Relaxed structures from a DFT study of I on Te's site at the coherent twin boundary on (111) in ZnTe (F-43m)

They can include metastable forms and reference structures, such as a clean host or a free molecule. Learned potentials proposed many of the starting structures, and made any amorphous part.

A guest at one site (ITe119Zn120, charge +1), relaxed in r2SCAN:
240
Lattice="12.9704 -7.4884 0 0 14.9769 0 0 0 35.3345" pbc="T T T"
Te 6.486 -3.745 2.622
Te 10.805 -3.743 2.622
Te 4.325 -0.001 2.625
Te 8.648 0 2.622
Te 2.162 3.745 2.625
Te 6.489 3.746 2.622
Te 10.808 3.743 2.622
Te -0.001 7.489 2.622
Te 4.324 7.489 2.622
Te 8.646 7.488 2.622
Te 12.969 7.487 2.625
Te 2.162 11.228 2.622
Zn 12.966 -4.99 3.481
Zn 6.489 -1.251 3.492
Zn 10.809 -1.247 3.495
Zn 4.328 2.499 3.481
Zn 8.648 2.494 3.495
Zn 12.969 2.495 3.495
Zn 2.162 6.245 3.491
Zn 6.485 6.242 3.495
Zn 10.805 6.238 3.492
Zn 4.325 9.984 3.495
Zn 8.646 9.983 3.495
Zn 2.162 13.723 3.481
Te 2.162 6.248 6.15
Te 10.802 6.236 6.15
Te 8.644 -4.992 6.152
Te 12.946 -4.978 6.153
Te 6.493 -1.253 6.15
Te 10.806 -1.246 6.152
Te 4.347 2.51 6.153
Te 8.65 2.497 6.152
Te 6.488 6.242 6.152
Te -0.001 9.981 6.152
Te 4.324 9.981 6.152
Te 2.162 13.701 6.153
Zn 2.161 1.248 6.801
Zn 4.342 -2.506 7.028
Zn 8.653 -2.5 7.044
Zn 6.503 1.236 7.028
Zn 10.809 1.248 7.04
Zn 0.002 5.013 7.029
Zn 4.322 5.013 7.028
Zn 8.642 4.989 7.043
Zn 12.952 4.982 7.029
Zn 2.162 8.743 7.043
Zn 6.485 8.736 7.04
Zn 10.791 8.724 7.029
Te 4.35 -2.505 9.694
Te 8.651 -2.499 9.704
I 2.162 1.248 9.707
Te 6.505 1.23 9.694
Te 10.809 1.247 9.701
Te 0.006 5.018 9.694
Te 4.318 5.018 9.694
Te 8.644 4.989 9.704
Te 12.944 4.984 9.694
Te 2.162 8.741 9.704
Te 6.486 8.736 9.701
Te 10.79 8.718 9.694
Zn 6.502 -1.258 10.624
Zn 10.798 -1.239 10.607
Zn 8.662 2.5 10.607
Zn 12.967 2.48 10.607
Zn 10.792 6.231 10.623
Zn 2.161 6.259 10.623
Zn 6.497 6.25 10.607
Zn 4.328 9.969 10.607
Zn 8.633 9.988 10.607
Zn 12.778 -4.881 10.674
Zn 4.521 2.61 10.675
Zn 2.162 13.497 10.677
Te 10.812 -1.248 13.244
Te 8.647 2.493 13.244
Te 6.483 6.24 13.244
Te -0.001 9.986 13.244
Te 4.326 9.986 13.244
Te 8.649 9.982 13.244
Te 6.496 -1.255 13.252
Te 2.163 -1.245 13.268
Te 0.004 2.494 13.267
Te 4.321 2.494 13.268
Te 10.799 6.234 13.252
Te 2.162 6.252 13.252
Zn 10.796 -3.737 14.146
Zn 4.346 -0.013 14.144
Zn 8.655 0.001 14.142
Zn 12.966 0.005 14.142
Zn 10.807 3.737 14.142
Zn 2.162 3.769 14.144
Zn 6.5 3.752 14.146
Zn 4.329 7.493 14.142
Zn 8.64 7.49 14.142
Zn 12.949 7.475 14.144
Zn 2.162 11.216 14.147
Zn 6.488 11.225 14.142
Te 6.487 -3.746 16.777
Te 10.809 -3.745 16.779
Te 0 -0.001 16.777
Te 4.325 -0.001 16.777
Te 8.649 -0.001 16.777
Te 2.162 3.745 16.777
Te 6.486 3.744 16.779
Te 10.808 3.743 16.777
Te 0 7.49 16.777
Te 4.325 7.49 16.777
Te 8.646 7.488 16.777
Te 2.162 11.232 16.779
Zn 4.326 -2.499 17.666
Zn 8.646 -2.496 17.667
Zn 2.162 1.248 17.664
Zn 6.489 1.247 17.666
Zn 10.809 1.248 17.668
Zn -0.001 4.995 17.666
Zn 4.325 4.995 17.666
Zn 8.649 4.993 17.667
Zn 12.969 4.989 17.666
Zn 2.162 8.735 17.667
Zn 6.486 8.736 17.669
Zn 10.806 8.736 17.666
Te 10.809 -6.241 20.304
Te 4.324 -2.496 20.304
Te 8.648 -2.496 20.304
Te 2.162 1.248 20.302
Te 6.485 1.248 20.304
Te 10.809 1.248 20.306
Te 0 4.992 20.304
Te 4.323 4.992 20.304
Te 8.647 4.992 20.305
Te 2.162 8.737 20.305
Te 6.485 8.737 20.306
Te 0 12.481 20.304
Zn 8.647 -4.992 21.19
Zn 2.162 -1.248 21.189
Zn 6.486 -1.248 21.189
Zn 10.809 -1.248 21.19
Zn 0 2.496 21.189
Zn 4.324 2.496 21.189
Zn 8.647 2.496 21.19
Zn 2.162 6.241 21.189
Zn 6.485 6.24 21.19
Zn 10.808 6.24 21.189
Zn 0 9.985 21.19
Zn 4.324 9.985 21.19
Te 8.647 -4.992 23.83
Te 2.162 -1.248 23.83
Te 6.485 -1.248 23.83
Te 10.809 -1.248 23.83
Te 0 2.496 23.83
Te 4.323 2.496 23.83
Te 8.646 2.496 23.83
Te 2.162 6.241 23.83
Te 6.485 6.24 23.83
Te 10.808 6.241 23.83
Te 0 9.985 23.83
Te 4.323 9.985 23.83
Zn 6.485 -3.744 24.717
Zn 10.809 -3.744 24.717
Zn 0 0 24.717
Zn 4.323 0 24.717
Zn 8.647 0 24.717
Zn 2.161 3.744 24.717
Zn 6.485 3.744 24.717
Zn 10.808 3.744 24.717
Zn 0 7.489 24.717
Zn 4.323 7.489 24.717
Zn 8.647 7.488 24.717
Zn 2.161 11.233 24.717
Te 6.485 -3.744 27.372
Te 10.809 -3.744 27.372
Te 0 0 27.372
Te 4.323 0 27.372
Te 8.647 0 27.372
Te 2.162 3.745 27.372
Te 6.485 3.744 27.372
Te 10.808 3.745 27.372
Te 0 7.489 27.372
Te 4.323 7.489 27.372
Te 8.647 7.489 27.372
Te 2.162 11.233 27.372
Zn 8.647 -4.992 28.254
Zn 2.162 -1.247 28.255
Zn 6.485 -1.248 28.255
Zn 10.809 -1.248 28.254
Zn 0 2.496 28.255
Zn 4.323 2.496 28.255
Zn 8.647 2.496 28.254
Zn 2.162 6.241 28.255
Zn 6.485 6.241 28.254
Zn 10.808 6.241 28.255
Zn 0 9.985 28.254
Zn 4.323 9.985 28.254
Te 8.647 -4.992 30.901
Te 2.161 -1.248 30.902
Te 6.485 -1.248 30.902
Te 10.809 -1.248 30.901
Te 0 2.496 30.902
Te 4.323 2.496 30.902
Te 8.646 2.496 30.901
Te 2.161 6.241 30.902
Te 6.484 6.24 30.901
Te 10.808 6.24 30.902
Te 0 9.985 30.901
Te 4.323 9.985 30.901
Zn 10.809 -6.241 31.776
Zn 4.323 -2.496 31.777
Zn 8.647 -2.496 31.776
Zn 2.161 1.248 31.777
Zn 6.485 1.248 31.776
Zn 10.808 1.248 31.776
Zn 0 4.992 31.776
Zn 4.323 4.992 31.777
Zn 8.646 4.992 31.776
Zn 2.161 8.737 31.776
Zn 6.485 8.737 31.776
Zn 0 12.481 31.777
Te 10.808 -6.241 34.429
Te 4.324 -2.496 34.429
Te 8.647 -2.496 34.428
Te 2.161 1.248 34.43
Te 6.485 1.247 34.429
Te 10.808 1.248 34.428
Te 0 4.992 34.429
Te 4.323 4.992 34.429
Te 8.646 4.992 34.428
Te 2.161 8.737 34.428
Te 6.485 8.736 34.428
Te -0.001 12.481 34.429
Zn 6.486 -3.745 35.301
Zn 10.809 -3.744 35.299
Zn 0 0 35.301
Zn 4.323 0 35.301
Zn 8.647 0 35.301
Zn 2.161 3.744 35.301
Zn 6.485 3.744 35.299
Zn 10.808 3.744 35.301
Zn 0 7.489 35.301
Zn 4.323 7.489 35.301
Zn 8.646 7.488 35.301
Zn 2.162 11.233 35.3

A guest at one site (ITe119Zn120, charge +1), relaxed in r2SCAN:
240
Lattice="12.9704 -7.4884 0 0 14.9769 0 0 0 35.3345" pbc="T T T"
Te 6.487 -3.746 2.623
Te 10.807 -3.745 2.623
Te 4.324 -0.028 2.621
Te 8.658 -0.006 2.619
Te 10.811 3.744 2.623
Te 2.138 3.758 2.621
Te 6.509 3.758 2.621
Te 0 7.49 2.623
Te 4.324 7.501 2.619
Te 8.647 7.49 2.623
Te 12.96 7.482 2.619
Te 2.16 11.231 2.623
Zn 4.324 2.496 3.266
Zn 8.647 -4.992 3.506
Zn 12.954 -5.01 3.493
Zn 6.509 -1.253 3.493
Zn 10.818 -1.254 3.51
Zn 8.664 2.479 3.493
Zn 10.799 6.235 3.51
Zn 2.169 6.263 3.493
Zn 6.478 6.263 3.493
Zn 0 9.985 3.506
Zn 4.324 9.996 3.51
Zn 2.138 13.723 3.493
Te 12.951 -4.976 6.149
Te 6.481 -1.273 6.149
Te 8.666 2.513 6.149
Te 2.138 6.249 6.149
Te 6.509 6.249 6.149
Te 2.166 13.704 6.149
Te 8.647 -4.992 6.157
Te 10.807 -1.247 6.16
I 4.324 2.496 6.162
Te 10.81 6.241 6.16
Te 0 9.985 6.157
Te 4.324 9.983 6.16
Zn 8.658 -2.506 7.062
Zn 12.956 -2.488 7.082
Zn 1.966 1.135 7.133
Zn 6.681 1.135 7.133
Zn 10.823 1.244 7.062
Zn 8.662 5.001 7.082
Zn 12.959 4.982 7.062
Zn 4.323 5.218 7.133
Zn 10.794 8.732 7.062
Zn 2.159 8.751 7.063
Zn 6.488 8.751 7.062
Zn 4.323 12.464 7.082
Te 8.649 -2.498 9.71
Te 12.968 -2.495 9.721
Te 2.156 1.245 9.734
Te 6.491 1.245 9.734
Te 10.811 1.247 9.71
Te 4.323 4.999 9.734
Te 8.649 4.994 9.721
Te 12.968 4.991 9.71
Te 2.161 8.739 9.711
Te 6.486 8.739 9.71
Te 10.806 8.736 9.71
Te 4.323 12.478 9.721
Zn 8.647 -4.992 10.61
Zn 12.952 -4.986 10.619
Zn 6.489 -1.267 10.619
Zn 10.803 -1.245 10.613
Zn 4.323 2.496 10.607
Zn 8.665 2.502 10.619
Zn 10.813 6.243 10.613
Zn 2.147 6.254 10.62
Zn 6.5 6.254 10.62
Zn 0 9.985 10.61
Zn 4.323 9.979 10.613
Zn 2.158 13.71 10.619
Te 8.647 -4.992 13.245
Te 10.809 -1.248 13.247
Te 4.324 2.497 13.239
Te 10.809 6.241 13.247
Te 0 9.985 13.245
Te 4.323 9.985 13.247
Te 12.968 -4.993 13.25
Te 6.487 -1.249 13.25
Te 8.649 2.495 13.25
Te 2.161 6.243 13.25
Te 6.485 6.243 13.25
Te 2.16 13.728 13.25
Zn 10.806 -3.743 14.137
Zn 4.323 -0.003 14.133
Zn 8.649 -0.001 14.138
Zn 12.968 0.002 14.137
Zn 2.159 3.746 14.133
Zn 6.488 3.746 14.133
Zn 10.812 3.746 14.137
Zn 4.323 7.492 14.138
Zn 8.649 7.491 14.137
Zn 12.968 7.487 14.138
Zn 2.161 11.23 14.137
Zn 6.486 11.23 14.137
Te 6.486 -3.744 16.775
Te 10.809 -3.744 16.775
Te 0 0 16.776
Te 4.324 0.002 16.771
Te 8.647 0 16.776
Te 2.163 3.744 16.771
Te 6.484 3.744 16.771
Te 10.809 3.744 16.775
Te 0 7.489 16.775
Te 4.324 7.489 16.776
Te 8.647 7.489 16.775
Te 2.162 11.233 16.775
Zn 10.808 -6.24 17.66
Zn 4.323 -2.495 17.658
Zn 8.647 -2.496 17.66
Zn 2.162 1.248 17.659
Zn 6.485 1.248 17.659
Zn 10.809 1.248 17.66
Zn 0 4.992 17.658
Zn 4.323 4.993 17.659
Zn 8.646 4.992 17.658
Zn 2.161 8.737 17.66
Zn 6.485 8.737 17.66
Zn 0 12.481 17.66
Te 10.809 -6.24 20.301
Te 4.324 -2.495 20.299
Te 8.647 -2.496 20.301
Te 2.162 1.248 20.3
Te 6.485 1.248 20.3
Te 10.809 1.248 20.301
Te 0.001 4.992 20.3
Te 4.324 4.992 20.3
Te 8.646 4.992 20.299
Te 2.162 8.737 20.301
Te 6.485 8.737 20.301
Te 0 12.481 20.301
Zn 8.647 -4.992 21.183
Zn 2.162 -1.248 21.182
Zn 6.485 -1.248 21.182
Zn 10.809 -1.248 21.182
Zn 0 2.496 21.182
Zn 4.324 2.496 21.182
Zn 8.647 2.496 21.182
Zn 2.162 6.24 21.182
Zn 6.485 6.24 21.182
Zn 10.808 6.24 21.182
Zn 0 9.985 21.183
Zn 4.324 9.985 21.182
Te 8.647 -4.992 23.827
Te 2.162 -1.248 23.827
Te 6.485 -1.248 23.827
Te 10.809 -1.248 23.827
Te 0 2.496 23.827
Te 4.324 2.496 23.827
Te 8.647 2.496 23.827
Te 2.162 6.24 23.827
Te 6.485 6.24 23.827
Te 10.809 6.24 23.827
Te 0 9.985 23.827
Te 4.324 9.985 23.827
Zn 6.485 -3.744 24.71
Zn 10.809 -3.744 24.71
Zn 0 0 24.71
Zn 4.324 0 24.711
Zn 8.647 0 24.71
Zn 2.162 3.744 24.711
Zn 6.485 3.744 24.711
Zn 10.808 3.744 24.71
Zn 0 7.488 24.711
Zn 4.324 7.489 24.71
Zn 8.647 7.488 24.71
Zn 2.162 11.233 24.71
Te 6.485 -3.744 27.369
Te 10.809 -3.744 27.369
Te 0 0 27.369
Te 4.324 0 27.369
Te 8.647 0 27.369
Te 2.162 3.744 27.369
Te 6.485 3.744 27.369
Te 10.809 3.744 27.369
Te 0.001 7.488 27.369
Te 4.324 7.489 27.369
Te 8.647 7.488 27.369
Te 2.162 11.233 27.369
Zn 8.647 -4.992 28.248
Zn 2.162 -1.248 28.248
Zn 6.486 -1.248 28.248
Zn 10.809 -1.248 28.248
Zn 0.001 2.496 28.248
Zn 4.324 2.496 28.248
Zn 8.647 2.496 28.248
Zn 2.162 6.241 28.248
Zn 6.485 6.241 28.248
Zn 10.809 6.241 28.248
Zn 0 9.985 28.248
Zn 4.324 9.985 28.248
Te 8.647 -4.992 30.898
Te 2.162 -1.248 30.899
Te 6.486 -1.248 30.899
Te 10.809 -1.248 30.898
Te 0 2.496 30.899
Te 4.324 2.496 30.9
Te 8.647 2.496 30.899
Te 2.162 6.241 30.899
Te 6.485 6.241 30.899
Te 10.809 6.241 30.898
Te 0 9.985 30.898
Te 4.324 9.984 30.898
Zn 10.808 -6.24 31.771
Zn 4.324 -2.496 31.769
Zn 8.648 -2.497 31.77
Zn 2.162 1.248 31.77
Zn 6.486 1.248 31.77
Zn 10.81 1.248 31.771
Zn 0 4.993 31.769
Zn 4.324 4.992 31.77
Zn 8.647 4.993 31.769
Zn 2.162 8.737 31.771
Zn 6.486 8.737 31.77
Zn 0 12.48 31.771
Te 10.807 -6.24 34.426
Te 8.648 -2.498 34.426
Te 12.967 -2.494 34.425
Te 2.161 1.247 34.428
Te 6.487 1.247 34.428
Te 10.81 1.248 34.426
Te 4.324 4.994 34.428
Te 8.65 4.994 34.425
Te 2.161 8.738 34.426
Te 6.486 8.738 34.426
Te 0 12.479 34.426
Te 4.324 12.477 34.425
Zn 6.487 -3.744 35.3
Zn 10.808 -3.746 35.3
Zn 4.324 -0.005 35.285
Zn 8.651 -0.002 35.294
Zn 2.158 3.747 35.285
Zn 6.49 3.747 35.285
Zn 10.81 3.743 35.3
Zn 0.001 7.49 35.3
Zn 4.324 7.493 35.294
Zn 8.646 7.49 35.3
Zn 12.967 7.486 35.294
Zn 2.16 11.233 35.3

A guest at one site (ITe119Zn120, charge +1), relaxed in r2SCAN:
240
Lattice="12.9704 -7.4884 0 0 14.9769 0 0 0 35.3345" pbc="T T T"
Te 6.486 -3.745 2.624
Te 10.809 -3.744 2.624
Te 0 0 2.623
Te 4.324 -0.001 2.625
Te 8.647 0 2.623
Te 2.162 3.744 2.625
Te 6.486 3.744 2.625
Te 10.81 3.744 2.624
Te 0 7.488 2.624
Te 4.324 7.488 2.623
Te 8.648 7.488 2.624
Te 2.162 11.232 2.624
Zn 8.647 -4.993 3.497
Zn 2.162 -1.249 3.494
Zn 6.486 -1.249 3.494
Zn 10.809 -1.248 3.496
Zn 0 2.496 3.494
Zn 4.324 2.496 3.494
Zn 8.648 2.496 3.494
Zn 2.162 6.241 3.494
Zn 6.486 6.241 3.494
Zn 10.809 6.24 3.496
Zn 0.001 9.984 3.497
Zn 4.324 9.984 3.496
Te 8.647 -4.992 6.152
Te 12.968 -4.992 6.151
Te 6.486 -1.251 6.151
Te 10.807 -1.247 6.151
Te 4.324 2.496 6.155
Te 8.65 2.497 6.151
Te 2.16 6.242 6.151
Te 6.487 6.242 6.151
Te 10.81 6.241 6.151
Te 0 9.984 6.152
Te 4.324 9.983 6.151
Te 2.161 13.726 6.151
Zn 10.807 -6.241 7.03
Zn 8.649 -2.498 7.03
Zn 12.969 -2.495 7.024
Zn 2.157 1.245 7.016
Zn 6.49 1.245 7.016
Zn 10.811 1.247 7.03
Zn 4.324 4.998 7.016
Zn 8.649 4.993 7.024
Zn 2.162 8.738 7.03
Zn 6.486 8.738 7.03
Zn -0.001 12.479 7.03
Zn 4.324 12.478 7.024
Te 10.807 -6.24 9.698
Te 8.647 -2.498 9.698
Te 12.96 -2.49 9.693
Te 2.137 1.234 9.697
Te 6.51 1.234 9.697
Te 10.81 1.248 9.698
Te 4.323 5.021 9.697
Te 8.657 4.998 9.693
Te 2.16 8.738 9.698
Te 6.486 8.738 9.698
Te -0.001 12.479 9.698
Te 4.323 12.468 9.693
Zn 4.323 2.496 10.347
Zn 8.647 -4.993 10.585
Zn 12.954 -4.975 10.573
Zn 6.478 -1.271 10.573
Zn 10.799 -1.243 10.588
Zn 8.663 2.514 10.573
Zn 2.138 6.246 10.573
Zn 6.509 6.245 10.573
Zn 10.817 6.245 10.588
Zn 0 9.984 10.585
Zn 4.323 9.974 10.588
Zn 2.169 13.705 10.573
Te 8.647 -4.992 13.234
Te 12.951 -5.008 13.226
Te 6.508 -1.257 13.227
Te 10.811 -1.249 13.236
I 4.323 2.496 13.237
Te 8.666 2.48 13.226
Te 10.806 6.239 13.236
Te 2.165 6.265 13.227
Te 6.481 6.265 13.227
Te 0 9.985 13.234
Te 4.323 9.987 13.236
Te 2.138 13.72 13.227
Zn 10.794 -3.739 14.135
Zn 8.661 -0.009 14.15
Zn 12.958 0.01 14.135
Zn 10.823 3.749 14.135
Zn 4.323 7.505 14.149
Zn 8.659 7.499 14.135
Zn 12.956 7.48 14.149
Zn 2.158 11.217 14.135
Zn 6.488 11.217 14.135
Zn 4.323 -0.225 14.207
Zn 1.967 3.857 14.206
Zn 6.68 3.857 14.207
Te 6.486 -3.743 16.774
Te 10.809 -3.746 16.774
Te 4.323 0.004 16.8
Te 8.657 -0.006 16.78
Te 2.165 3.742 16.799
Te 6.481 3.742 16.8
Te 10.808 3.742 16.774
Te 0.002 7.489 16.774
Te 4.323 7.5 16.78
Te 8.644 7.489 16.774
Te 12.96 7.483 16.78
Te 2.16 11.234 16.774
Zn 8.649 -2.504 17.672
Zn 12.957 -2.489 17.677
Zn 2.138 1.235 17.676
Zn 6.508 1.234 17.676
Zn 10.816 1.25 17.672
Zn 4.323 5.019 17.676
Zn 8.66 5 17.677
Zn 12.968 4.985 17.672
Zn 2.156 8.742 17.672
Zn 6.49 8.742 17.672
Zn 10.801 8.738 17.672
Zn 4.323 12.465 17.676
Te 10.807 -6.241 20.307
Te 4.324 -2.497 20.309
Te 8.648 -2.498 20.307
Te 2.161 1.247 20.308
Te 6.486 1.247 20.308
Te 10.81 1.248 20.307
Te 0 4.992 20.309
Te 4.324 4.993 20.308
Te 8.647 4.992 20.309
Te 2.161 8.738 20.307
Te 6.486 8.738 20.307
Te -0.001 12.479 20.307
Zn 8.647 -4.993 21.198
Zn 12.967 -4.993 21.196
Zn 6.487 -1.251 21.196
Zn 10.807 -1.248 21.197
Zn 4.323 2.496 21.195
Zn 8.65 2.496 21.196
Zn 2.16 6.243 21.196
Zn 6.487 6.243 21.196
Zn 10.81 6.241 21.197
Zn 0 9.984 21.198
Zn 4.323 9.983 21.197
Zn 2.16 13.726 21.196
Te 8.647 -4.993 23.835
Te 2.162 -1.248 23.833
Te 6.486 -1.248 23.833
Te 10.809 -1.249 23.834
Te 0 2.495 23.833
Te 4.324 2.496 23.832
Te 8.647 2.495 23.833
Te 2.162 6.24 23.833
Te 6.485 6.24 23.833
Te 10.809 6.24 23.834
Te 0 9.984 23.835
Te 4.324 9.984 23.834
Zn 6.485 -3.745 24.725
Zn 10.809 -3.745 24.725
Zn 0 -0.001 24.725
Zn 4.324 -0.001 24.723
Zn 8.647 -0.001 24.725
Zn 2.162 3.744 24.723
Zn 6.486 3.744 24.723
Zn 10.809 3.744 24.725
Zn 0 7.488 24.725
Zn 4.324 7.488 24.725
Zn 8.647 7.488 24.725
Zn 2.162 11.232 24.725
Te 6.486 -3.745 27.375
Te 10.81 -3.745 27.375
Te 0.001 -0.001 27.375
Te 4.324 0 27.374
Te 8.648 -0.001 27.375
Te 2.163 3.744 27.374
Te 6.486 3.744 27.374
Te 10.809 3.744 27.375
Te 0.001 7.488 27.375
Te 4.324 7.488 27.375
Te 8.648 7.488 27.375
Te 2.163 11.232 27.375
Zn 8.648 -4.993 28.261
Zn 2.163 -1.248 28.261
Zn 6.486 -1.248 28.261
Zn 10.81 -1.249 28.261
Zn 0.001 2.496 28.261
Zn 4.324 2.496 28.261
Zn 8.648 2.496 28.261
Zn 2.163 6.24 28.261
Zn 6.486 6.24 28.261
Zn 10.809 6.24 28.261
Zn 0.001 9.984 28.261
Zn 4.324 9.984 28.261
Te 8.648 -4.993 30.904
Te 2.163 -1.249 30.904
Te 6.486 -1.249 30.904
Te 10.81 -1.249 30.904
Te 0.001 2.496 30.904
Te 4.324 2.496 30.904
Te 8.648 2.496 30.904
Te 2.163 6.24 30.904
Te 6.486 6.24 30.904
Te 10.809 6.24 30.904
Te 0.001 9.984 30.904
Te 4.324 9.984 30.904
Zn 10.81 -6.241 31.782
Zn 4.324 -2.497 31.783
Zn 8.648 -2.497 31.782
Zn 2.163 1.248 31.782
Zn 6.486 1.248 31.782
Zn 10.809 1.248 31.782
Zn 0.001 4.992 31.783
Zn 4.324 4.992 31.782
Zn 8.648 4.992 31.783
Zn 2.163 8.736 31.782
Zn 6.486 8.736 31.782
Zn 0.001 12.48 31.782
Te 10.809 -6.241 34.431
Te 4.324 -2.496 34.431
Te 8.648 -2.497 34.431
Te 2.163 1.248 34.431
Te 6.486 1.248 34.431
Te 10.809 1.248 34.431
Te 0.001 4.992 34.431
Te 4.324 4.992 34.431
Te 8.648 4.992 34.431
Te 2.162 8.736 34.431
Te 6.486 8.736 34.431
Te 0.001 12.48 34.431
Zn 6.486 -3.745 35.306
Zn 10.809 -3.745 35.306
Zn 0.001 0 35.305
Zn 4.324 0 35.306
Zn 8.648 0 35.305
Zn 2.163 3.744 35.306
Zn 6.486 3.744 35.306
Zn 10.81 3.744 35.306
Zn 0.001 7.488 35.306
Zn 4.324 7.488 35.305
Zn 8.648 7.488 35.306
Zn 2.162 11.232 35.306
